Relaxed surfaces of Mg2ZnTe3 (Cmc21)

Miller indices refer to the conventional cell with roughly a = 13.4 Å, b = 7.7 Å, c = 7.3 Å. A slab's termination, or an adsorbate's site, needn't be the most stable one. Unless it was free, the lattice is the bulk crystal's, which may come from another functional.

A (100) slab (8 Mg, 12 Te and 4 Zn atoms), relaxed in r2SCAN+rVV10 with the first 8 atoms held:
24
Lattice="7.2993 0 0 0 7.7425 0 0 0 25.5944" pbc="T T F"
Mg 0.003 1.301 11.659
Te 4.516 1.347 11.723
Te 0.867 6.395 11.723
Mg 3.653 6.442 11.659
Zn 3.645 2.624 13.872
Te 0.995 2.675 13.872
Te 4.644 5.067 13.872
Zn 7.295 5.119 13.872
Te 4.575 1.289 7.007
Te 0.926 6.454 7.007
Zn 6.987 0.825 7.738
Zn 3.337 6.918 7.738
Te 0.866 2.536 9.315
Mg 3.676 2.53 9.314
Mg 0.026 5.213 9.314
Te 4.516 5.207 9.315
Te 4.534 1.358 16.019
Te 0.884 6.385 16.019
Mg 0.052 1.319 16.158
Mg 3.702 6.424 16.158
Mg 3.303 3.018 17.861
Mg 6.953 4.725 17.861
Te 0.78 2.372 18.599
Te 4.429 5.371 18.599

A (110) slab (8 Mg, 12 Te and 4 Zn atoms), relaxed in r2SCAN+rVV10:
24
Lattice="7.2993 0 0 0 7.7482 0 0 0 25.6615" pbc="T T F"
Te 4.658 4.358 7.006
Te 0.83 7.148 7.031
Zn 7.018 4.97 7.784
Mg 3.393 6.634 7.778
Mg 0.084 0.636 9.385
Te 0.938 3.311 9.402
Mg 3.755 3.256 9.369
Te 4.58 0.595 9.597
Te 4.583 4.618 11.681
Te 1.053 7.174 11.742
Mg 0.079 4.553 11.753
Zn 3.711 7.125 11.795
Zn 0.062 0.623 13.867
Te 4.703 0.574 13.92
Mg 3.728 3.195 13.908
Te 0.934 3.13 13.98
Te 0.931 7.153 16.065
Te 4.588 4.437 16.26
Mg 0.106 4.493 16.293
Mg 3.734 7.112 16.277
Mg 7.043 1.115 17.884
Zn 3.368 2.779 17.878
Te 4.479 0.6 18.63
Te 1.009 3.39 18.655

A (100) slab (8 Mg, 12 Te and 4 Zn atoms), relaxed in r2SCAN+rVV10:
24
Lattice="7.2993 0 0 0 7.7425 0 0 0 25.458" pbc="T T F"
Te 0.837 2.387 6.997
Te 4.486 5.355 6.997
Mg 3.393 2.97 7.72
Mg 7.043 4.772 7.72
Zn 0.077 1.292 9.242
Zn 3.727 6.45 9.242
Te 4.697 1.194 9.397
Te 1.047 6.549 9.397
Te 0.945 2.539 11.457
Te 4.595 5.204 11.457
Mg 3.74 2.544 11.652
Mg 0.091 5.198 11.652
Mg 0.091 1.327 13.806
Mg 3.74 6.416 13.806
Te 4.595 1.333 14.001
Te 0.945 6.41 14.001
Te 1.047 2.678 16.061
Te 4.697 5.065 16.061
Zn 3.727 2.579 16.216
Zn 0.077 5.163 16.216
Mg 7.043 0.901 17.738
Mg 3.393 6.841 17.738
Te 4.486 1.484 18.461
Te 0.837 6.259 18.461

A (310) slab (12 Mg, 18 Te and 6 Zn atoms), relaxed in r2SCAN+rVV10:
36
Lattice="7.2993 0 0 0 13.4137 0 0 0 23.5691" pbc="T T F"
Te 0.774 1.124 6.919
Te 0.766 9.987 7.046
Te 0.963 5.685 7.094
Mg 3.256 1.147 7.879
Mg 3.292 9.991 7.921
Zn 3.315 5.644 7.985
Mg 0.15 3.371 8.404
Zn 0.198 7.822 8.398
Mg 0.135 12.311 8.429
Te 4.604 3.452 8.557
Te 4.74 7.738 8.557
Te 4.597 12.297 8.697
Te 0.991 7.839 10.962
Te 0.964 3.262 11.111
Te 1.072 12.393 11.109
Mg 3.76 3.341 11.237
Mg 3.783 7.824 11.2
Zn 3.731 12.334 11.228
Zn 0.082 1.093 12.342
Mg 0.11 10.086 12.332
Mg 0.133 5.603 12.369
Te 4.722 1.034 12.46
Te 4.614 10.165 12.458
Te 4.641 5.588 12.607
Te 0.947 1.13 14.872
Te 1.091 5.689 15.012
Te 0.954 9.975 15.012
Mg 3.785 1.116 15.14
Zn 3.847 5.605 15.171
Mg 3.8 10.056 15.165
Mg 6.942 3.436 15.648
Zn 6.965 7.783 15.584
Mg 6.906 12.28 15.69
Te 4.416 3.439 16.523
Te 4.612 7.742 16.475
Te 4.423 12.303 16.65

A (010) slab (12 Mg, 18 Te and 6 Zn atoms), relaxed in r2SCAN+rVV10:
36
Lattice="7.2993 0 0 0 13.4236 0 0 0 23.5416" pbc="T T F"
Te 4.597 0 6.933
Te 4.425 4.555 7.042
Te 4.425 8.869 7.042
Zn 6.902 0 7.921
Mg 6.953 4.497 7.91
Mg 6.953 8.926 7.91
Mg 3.797 2.214 8.398
Zn 3.852 6.712 8.412
Mg 3.797 11.21 8.398
Te 0.946 2.143 8.544
Te 0.946 11.281 8.544
Te 1.103 6.712 8.67
Te 4.747 6.712 10.948
Te 4.612 2.146 11.107
Zn 0.104 6.712 11.143
Te 4.612 11.278 11.107
Mg 0.109 2.209 11.229
Mg 0.109 11.214 11.229
Mg 3.759 4.503 12.313
Mg 3.759 8.921 12.313
Zn 3.753 0 12.398
Te 0.962 4.566 12.435
Te 0.962 8.858 12.435
Te 1.097 0 12.594
Te 4.753 0 14.871
Te 4.596 4.569 14.998
Te 4.596 8.855 14.998
Zn 0.202 0 15.13
Mg 0.148 4.498 15.144
Mg 0.148 8.926 15.144
Mg 3.304 2.214 15.632
Zn 3.253 6.712 15.62
Mg 3.304 11.209 15.632
Te 0.776 2.157 16.5
Te 0.776 11.266 16.5
Te 0.947 6.712 16.608

A (100) slab (12 Mg, 18 Te and 6 Zn atoms), relaxed in r2SCAN+rVV10 with the first 12 atoms held:
36
Lattice="7.2993 0 0 0 7.7425 0 0 0 32.3062" pbc="T T F"
Zn 3.645 2.624 13.872
Te 0.995 2.675 13.872
Te 4.644 5.067 13.872
Zn 7.295 5.119 13.872
Te 4.516 1.347 16.021
Te 0.867 6.395 16.021
Mg 0.003 1.301 16.085
Mg 3.653 6.442 16.085
Te 0.867 2.524 18.434
Mg 3.653 2.571 18.37
Mg 0.003 5.172 18.37
Te 4.516 5.219 18.434
Te 4.546 1.289 6.994
Te 0.896 6.454 6.994
Zn 6.953 0.819 7.736
Zn 3.303 6.924 7.736
Te 0.834 2.526 9.317
Mg 3.643 2.541 9.293
Te 4.483 5.216 9.317
Mg 7.293 5.201 9.293
Mg 7.286 1.299 11.678
Te 4.494 1.359 11.698
Te 0.844 6.384 11.698
Mg 3.637 6.443 11.678
Te 4.632 1.217 20.607
Zn 7.292 1.24 20.57
Te 0.983 6.526 20.607
Zn 3.643 6.502 20.57
Te 0.868 2.501 22.733
Te 4.518 5.241 22.733
Mg 3.683 2.568 22.894
Mg 0.033 5.175 22.894
Mg 6.928 0.842 24.572
Mg 3.279 6.901 24.572
Te 4.414 1.503 25.328
Te 0.764 6.24 25.328

A (110) slab (12 Mg, 18 Te and 6 Zn atoms), relaxed in r2SCAN+rVV10 with the first 12 atoms held:
36
Lattice="7.2993 0 0 0 7.7482 0 0 0 32.3684" pbc="T T F"
Te 4.644 0.598 13.867
Zn 7.295 0.623 13.911
Te 0.867 3.123 13.943
Mg 3.653 3.201 13.952
Te 0.867 7.148 16.091
Mg 0.003 4.501 16.205
Mg 3.653 7.116 16.163
Te 4.516 4.469 16.278
Mg 0.003 0.667 18.417
Te 4.516 0.746 18.425
Zn 3.645 3.245 18.457
Te 0.995 3.271 18.502
Te 4.569 4.355 7.01
Te 0.736 7.155 7.03
Mg 3.312 6.648 7.741
Zn 6.935 4.966 7.769
Mg 0.005 0.632 9.398
Te 0.858 3.311 9.388
Mg 3.676 3.26 9.381
Te 4.497 0.594 9.574
Te 4.503 4.614 11.703
Mg 7.298 4.56 11.731
Zn 3.632 7.119 11.764
Te 0.975 7.178 11.761
Te 4.625 4.439 20.608
Zn 7.282 4.497 20.604
Mg 3.648 7.056 20.637
Te 0.853 7.002 20.666
Te 0.848 3.274 22.795
Mg 0.026 0.608 22.987
Te 4.507 0.557 22.981
Mg 3.655 3.236 22.971
Mg 6.962 4.969 24.627
Zn 3.285 6.651 24.6
Te 4.386 4.462 25.338
Te 0.92 7.262 25.359
